Relaxed surfaces of HfY13Ge7Se7 (P-1)

Miller indices refer to the conventional cell with roughly a = 10.8 Å, b = 11.7 Å, c = 12.9 Å, alpha = 90.0°, beta = 96.8°, gamma = 57.5°. A slab's termination, or an adsorbate's site, needn't be the most stable one. Unless it was free, the lattice is the bulk crystal's, which may come from another functional.

A (120) slab (28 Ge, 4 Hf, 28 Se and 52 Y atoms), relaxed in RPBE:
112
Lattice="13.0638 0 0 2.6556 18.3104 0 0 0 24.3554" pbc="T T F"
Se 11.761 0.67 7.626
Ge 2.602 1.977 7.623
Se 6.518 3.295 7.628
Ge 10.444 4.61 7.628
Se 9.162 8.509 7.626
Ge 7.879 12.402 7.643
Se 11.803 13.71 7.621
Ge 2.651 15.021 7.634
Se 6.557 16.331 7.645
Ge 10.487 17.659 7.612
Se 1.361 6.023 7.691
Ge 5.101 7.265 7.688
Se 3.876 10.995 7.696
Y 9.14 1.977 7.829
Ge 13.191 9.756 7.813
Y 9.181 15.035 7.843
Y 5.214 0.657 7.88
Y 13.063 3.301 7.882
Y 3.894 4.597 7.875
Y 7.8 5.918 7.902
Y 11.772 7.19 7.892
Y 6.532 9.815 7.884
Y 10.509 11.097 7.896
Y 14.419 12.418 7.893
Y 5.256 13.703 7.904
Y 13.106 16.349 7.872
Y 3.955 17.656 7.891
Hf 2.638 8.5 8.136
Y 2.606 1.955 10.598
Y 10.455 4.603 10.6
Hf 13.053 9.828 10.556
Y 7.9 12.41 10.614
Y 2.648 15.025 10.605
Y 10.49 17.661 10.584
Y 11.77 0.649 10.709
Ge 5.219 0.653 10.725
Se 9.158 1.973 10.698
Y 6.53 3.274 10.733
Ge 13.06 3.275 10.721
Se 3.916 4.583 10.739
Ge 7.829 5.902 10.734
Y 5.213 7.206 10.662
Se 11.816 7.289 10.742
Y 9.164 8.496 10.749
Se 6.552 9.811 10.746
Ge 10.577 11.069 10.725
Se 14.355 12.334 10.741
Ge 5.266 13.723 10.739
Y 11.8 13.733 10.733
Se 9.176 15.037 10.716
Ge 13.108 16.349 10.716
Y 6.552 16.353 10.732
Y 1.301 5.881 10.76
Ge 2.537 8.549 10.752
Y 3.945 11.133 10.769
Se 3.951 17.647 10.805
Ge 11.849 0.608 13.603
Y 5.221 0.661 13.606
Se 2.569 1.868 13.613
Ge 6.557 3.255 13.622
Y 13.085 3.277 13.595
Se 10.469 4.574 13.616
Ge 1.325 5.883 13.634
Y 7.856 5.883 13.623
Y 2.616 8.508 13.646
Ge 9.167 8.504 13.63
Se 13.091 9.821 13.55
Ge 3.933 11.119 13.64
Y 10.489 11.115 13.623
Se 7.865 12.431 13.639
Y 5.242 13.734 13.623
Ge 11.775 13.745 13.616
Se 2.687 15.134 13.614
Y 13.096 16.334 13.586
Ge 6.465 16.399 13.63
Se 10.489 17.657 13.609
Y 9.173 1.952 13.693
Se 5.228 7.185 13.657
Y 9.142 15.058 13.741
Y 3.93 4.554 13.755
Y 11.779 7.202 13.758
Y 6.551 9.807 13.771
Y 14.393 12.443 13.75
Hf 3.988 17.64 13.8
Hf 11.748 0.658 16.22
Y 2.614 1.968 16.463
Y 6.586 3.24 16.454
Y 10.492 4.56 16.48
Y 1.323 5.856 16.473
Y 5.245 7.181 16.526
Y 9.172 8.501 16.475
Y 13.086 9.812 16.465
Y 3.936 11.119 16.484
Y 7.861 12.433 16.513
Y 11.785 13.765 16.452
Y 2.622 15.05 16.463
Y 6.532 16.371 16.459
Ge 3.851 17.712 16.543
Y 10.509 17.653 16.471
Se 5.224 0.649 16.729
Ge 9.284 1.892 16.667
Se 13.025 3.134 16.664
Ge 3.941 4.547 16.728
Se 7.868 5.862 16.727
Ge 11.783 7.18 16.733
Se 2.624 8.487 16.729
Ge 6.554 9.809 16.743
Se 10.485 11.137 16.71
Ge 14.391 12.447 16.721
Se 5.238 13.758 16.734
Ge 9.162 15.066 16.712
Se 13.166 16.473 16.66

A (120) slab with H added as an adsorbate (28 Ge, 1 H, 4 Hf, 28 Se and 52 Y atoms), relaxed in RPBE with the first 56 atoms held:
113
Lattice="13.0638 0 0 2.6556 18.3104 0 0 0 24.3554" pbc="T T F"
Se 11.761 0.67 6.376
Ge 2.602 1.977 6.373
Se 6.518 3.295 6.378
Ge 10.444 4.61 6.378
Se 1.361 6.023 6.441
Ge 5.101 7.265 6.438
Se 9.162 8.509 6.376
Se 3.876 10.995 6.446
Ge 7.879 12.402 6.393
Se 11.803 13.71 6.371
Ge 2.651 15.021 6.384
Se 6.557 16.331 6.395
Ge 10.487 17.659 6.362
Y 5.214 0.657 6.63
Y 9.14 1.977 6.579
Y 13.063 3.301 6.632
Y 3.894 4.597 6.625
Y 11.772 7.19 6.642
Y 6.532 9.815 6.634
Ge 13.191 9.756 6.563
Y 10.509 11.097 6.646
Y 14.419 12.418 6.643
Y 9.181 15.035 6.593
Y 13.106 16.349 6.622
Y 3.955 17.656 6.641
Y 7.8 5.918 6.652
Y 5.256 13.703 6.654
Hf 2.638 8.5 6.886
Y 2.606 1.955 9.348
Hf 13.053 9.828 9.306
Y 10.49 17.661 9.334
Se 9.158 1.973 9.448
Y 10.455 4.603 9.35
Y 5.213 7.206 9.412
Y 7.9 12.41 9.364
Y 2.648 15.025 9.355
Y 11.77 0.649 9.459
Ge 5.219 0.653 9.475
Y 6.53 3.274 9.483
Ge 13.06 3.275 9.471
Se 3.916 4.583 9.489
Y 1.301 5.881 9.51
Ge 7.829 5.902 9.484
Se 11.816 7.289 9.492
Ge 2.537 8.549 9.502
Y 9.164 8.496 9.499
Se 6.552 9.811 9.496
Y 3.945 11.133 9.519
Ge 10.577 11.069 9.475
Se 14.355 12.334 9.491
Ge 5.266 13.723 9.489
Y 11.8 13.733 9.483
Se 9.176 15.037 9.466
Ge 13.108 16.349 9.466
Y 6.552 16.353 9.482
Se 3.951 17.647 9.555
Y 13.088 3.274 12.342
Se 13.088 9.82 12.289
Y 13.099 16.335 12.334
Ge 11.852 0.607 12.352
Y 5.225 0.661 12.353
Se 2.574 1.867 12.359
Y 9.179 1.951 12.442
Ge 6.562 3.253 12.373
Se 10.474 4.575 12.36
Ge 1.327 5.88 12.384
Y 7.856 5.877 12.372
Se 5.23 7.18 12.4
Y 2.614 8.504 12.389
Ge 9.151 8.51 12.404
Ge 3.935 11.12 12.391
Y 10.483 11.116 12.376
Se 7.859 12.427 12.393
Y 5.245 13.74 12.368
Ge 11.774 13.745 12.369
Se 2.688 15.132 12.361
Ge 6.47 16.4 12.382
Se 10.494 17.659 12.354
Y 3.932 4.546 12.501
Y 11.782 7.197 12.504
Y 6.527 9.801 12.468
Y 14.389 12.447 12.496
Y 9.144 15.068 12.484
Hf 3.99 17.64 12.547
Hf 11.756 0.657 14.968
Y 2.624 1.965 15.206
Y 6.597 3.239 15.202
Y 10.505 4.559 15.223
Y 1.337 5.841 15.216
Y 9.247 8.447 15.234
Y 13.092 9.812 15.198
Y 3.934 11.117 15.214
Y 7.906 12.525 15.249
Y 11.798 13.768 15.201
Y 2.631 15.049 15.206
Y 6.541 16.377 15.208
Y 10.526 17.67 15.214
Y 5.237 7.157 15.253
Ge 3.856 17.71 15.288
Ge 9.297 1.896 15.417
Se 13.037 3.128 15.408
Se 2.617 8.477 15.443
Se 13.174 16.471 15.41
Se 5.233 0.65 15.478
Ge 3.959 4.545 15.482
Se 7.875 5.858 15.473
Ge 11.817 7.163 15.501
Ge 6.665 9.822 15.486
Se 10.482 11.135 15.455
Ge 14.399 12.441 15.469
Se 5.248 13.753 15.483
Ge 9.181 15.09 15.472
H 5.32 9.459 16.379

A (120) slab with H added as an adsorbate (28 Ge, 1 H, 4 Hf, 28 Se and 52 Y atoms), relaxed in RPBE with the first 56 atoms held:
113
Lattice="13.0638 0 0 2.6556 18.3104 0 0 0 24.3554" pbc="T T F"
Se 11.761 0.67 6.376
Ge 2.602 1.977 6.373
Se 6.518 3.295 6.378
Ge 10.444 4.61 6.378
Se 1.361 6.023 6.441
Ge 5.101 7.265 6.438
Se 9.162 8.509 6.376
Se 3.876 10.995 6.446
Ge 7.879 12.402 6.393
Se 11.803 13.71 6.371
Ge 2.651 15.021 6.384
Se 6.557 16.331 6.395
Ge 10.487 17.659 6.362
Y 5.214 0.657 6.63
Y 9.14 1.977 6.579
Y 13.063 3.301 6.632
Y 3.894 4.597 6.625
Y 11.772 7.19 6.642
Y 6.532 9.815 6.634
Ge 13.191 9.756 6.563
Y 10.509 11.097 6.646
Y 14.419 12.418 6.643
Y 9.181 15.035 6.593
Y 13.106 16.349 6.622
Y 3.955 17.656 6.641
Y 7.8 5.918 6.652
Y 5.256 13.703 6.654
Hf 2.638 8.5 6.886
Y 2.606 1.955 9.348
Hf 13.053 9.828 9.306
Y 10.49 17.661 9.334
Se 9.158 1.973 9.448
Y 10.455 4.603 9.35
Y 5.213 7.206 9.412
Y 7.9 12.41 9.364
Y 2.648 15.025 9.355
Y 11.77 0.649 9.459
Ge 5.219 0.653 9.475
Y 6.53 3.274 9.483
Ge 13.06 3.275 9.471
Se 3.916 4.583 9.489
Y 1.301 5.881 9.51
Ge 7.829 5.902 9.484
Se 11.816 7.289 9.492
Ge 2.537 8.549 9.502
Y 9.164 8.496 9.499
Se 6.552 9.811 9.496
Y 3.945 11.133 9.519
Ge 10.577 11.069 9.475
Se 14.355 12.334 9.491
Ge 5.266 13.723 9.489
Y 11.8 13.733 9.483
Se 9.176 15.037 9.466
Ge 13.108 16.349 9.466
Y 6.552 16.353 9.482
Se 3.951 17.647 9.555
Ge 11.854 0.607 12.347
Y 13.085 3.285 12.342
Se 13.087 9.829 12.293
Y 13.089 16.332 12.334
Y 5.218 0.661 12.357
Se 2.569 1.873 12.359
Y 9.217 1.93 12.417
Ge 6.583 3.242 12.411
Se 10.469 4.576 12.358
Ge 1.327 5.886 12.385
Y 7.853 5.884 12.375
Se 5.223 7.184 12.403
Y 2.612 8.512 12.392
Ge 9.161 8.507 12.379
Ge 3.927 11.123 12.388
Y 10.482 11.117 12.369
Se 7.856 12.43 12.384
Y 5.234 13.735 12.369
Ge 11.767 13.747 12.365
Se 2.681 15.136 12.358
Ge 6.462 16.399 12.378
Se 10.486 17.658 12.351
Y 3.936 4.554 12.506
Y 11.783 7.216 12.502
Y 6.542 9.808 12.52
Y 14.387 12.449 12.496
Y 9.131 15.049 12.481
Hf 3.99 17.638 12.53
Hf 11.785 0.642 14.958
Y 2.592 1.984 15.206
Y 6.512 3.278 15.236
Y 10.492 4.661 15.204
Y 1.312 5.877 15.217
Y 9.158 8.518 15.222
Y 13.078 9.837 15.203
Y 3.921 11.126 15.231
Y 11.768 13.763 15.198
Y 2.603 15.057 15.202
Y 6.509 16.37 15.203
Y 10.424 17.594 15.193
Y 5.226 7.19 15.27
Y 7.833 12.423 15.254
Ge 3.841 17.717 15.284
Ge 9.197 1.936 15.421
Se 12.993 3.15 15.403
Se 13.136 16.487 15.403
Se 5.194 0.653 15.477
Ge 3.906 4.56 15.505
Se 7.847 5.88 15.474
Ge 11.771 7.211 15.486
Se 2.607 8.501 15.474
Ge 6.534 9.811 15.492
Se 10.469 11.147 15.458
Ge 14.379 12.461 15.467
Se 5.219 13.765 15.484
Ge 9.135 15.051 15.458
H 10.42 1.316 16.408

A (120) slab with H added as an adsorbate (28 Ge, 1 H, 4 Hf, 28 Se and 52 Y atoms), relaxed in RPBE with the first 56 atoms held:
113
Lattice="13.0638 0 0 2.6556 18.3104 0 0 0 24.3554" pbc="T T F"
Se 11.761 0.67 6.376
Ge 2.602 1.977 6.373
Se 6.518 3.295 6.378
Ge 10.444 4.61 6.378
Se 1.361 6.023 6.441
Ge 5.101 7.265 6.438
Se 9.162 8.509 6.376
Se 3.876 10.995 6.446
Ge 7.879 12.402 6.393
Se 11.803 13.71 6.371
Ge 2.651 15.021 6.384
Se 6.557 16.331 6.395
Ge 10.487 17.659 6.362
Y 5.214 0.657 6.63
Y 9.14 1.977 6.579
Y 13.063 3.301 6.632
Y 3.894 4.597 6.625
Y 11.772 7.19 6.642
Y 6.532 9.815 6.634
Ge 13.191 9.756 6.563
Y 10.509 11.097 6.646
Y 14.419 12.418 6.643
Y 9.181 15.035 6.593
Y 13.106 16.349 6.622
Y 3.955 17.656 6.641
Y 7.8 5.918 6.652
Y 5.256 13.703 6.654
Hf 2.638 8.5 6.886
Y 2.606 1.955 9.348
Hf 13.053 9.828 9.306
Y 10.49 17.661 9.334
Se 9.158 1.973 9.448
Y 10.455 4.603 9.35
Y 5.213 7.206 9.412
Y 7.9 12.41 9.364
Y 2.648 15.025 9.355
Y 11.77 0.649 9.459
Ge 5.219 0.653 9.475
Y 6.53 3.274 9.483
Ge 13.06 3.275 9.471
Se 3.916 4.583 9.489
Y 1.301 5.881 9.51
Ge 7.829 5.902 9.484
Se 11.816 7.289 9.492
Ge 2.537 8.549 9.502
Y 9.164 8.496 9.499
Se 6.552 9.811 9.496
Y 3.945 11.133 9.519
Ge 10.577 11.069 9.475
Se 14.355 12.334 9.491
Ge 5.266 13.723 9.489
Y 11.8 13.733 9.483
Se 9.176 15.037 9.466
Ge 13.108 16.349 9.466
Y 6.552 16.353 9.482
Se 3.951 17.647 9.555
Se 13.09 9.824 12.296
Y 13.103 16.35 12.349
Ge 11.855 0.607 12.389
Y 5.217 0.658 12.353
Se 2.567 1.87 12.375
Y 9.178 1.948 12.446
Ge 6.554 3.256 12.367
Y 13.077 3.26 12.36
Se 10.468 4.576 12.368
Ge 1.322 5.884 12.381
Y 7.854 5.883 12.371
Se 5.226 7.185 12.404
Y 2.613 8.507 12.395
Ge 9.164 8.506 12.38
Ge 3.93 11.121 12.389
Y 10.489 11.12 12.371
Se 7.863 12.431 12.388
Y 5.242 13.741 12.37
Ge 11.769 13.751 12.363
Se 2.682 15.135 12.376
Ge 6.462 16.401 12.369
Se 10.487 17.659 12.364
Y 3.927 4.553 12.5
Y 11.778 7.204 12.502
Y 6.548 9.809 12.517
Y 14.388 12.45 12.499
Y 9.124 15.068 12.49
Hf 3.922 17.674 12.588
Hf 11.711 0.674 15.173
Y 2.611 1.964 15.232
Y 6.574 3.247 15.203
Y 10.49 4.565 15.233
Y 1.316 5.858 15.223
Y 9.169 8.504 15.227
Y 13.085 9.816 15.21
Y 3.934 11.121 15.236
Y 11.78 13.769 15.203
Y 2.626 15.053 15.231
Y 6.525 16.373 15.198
Y 10.501 17.65 15.228
Y 5.243 7.183 15.271
Y 7.86 12.435 15.261
Ge 3.906 17.684 15.301
Ge 9.245 1.912 15.402
Se 13.04 3.184 15.42
Se 13.139 16.434 15.415
Se 5.225 0.653 15.478
Ge 3.937 4.552 15.461
Se 7.865 5.866 15.482
Ge 11.78 7.188 15.466
Se 2.623 8.49 15.483
Ge 6.551 9.809 15.482
Se 10.482 11.134 15.463
Ge 14.391 12.447 15.458
Se 5.239 13.752 15.481
Ge 9.161 15.061 15.454
H 12.118 0.488 16.995
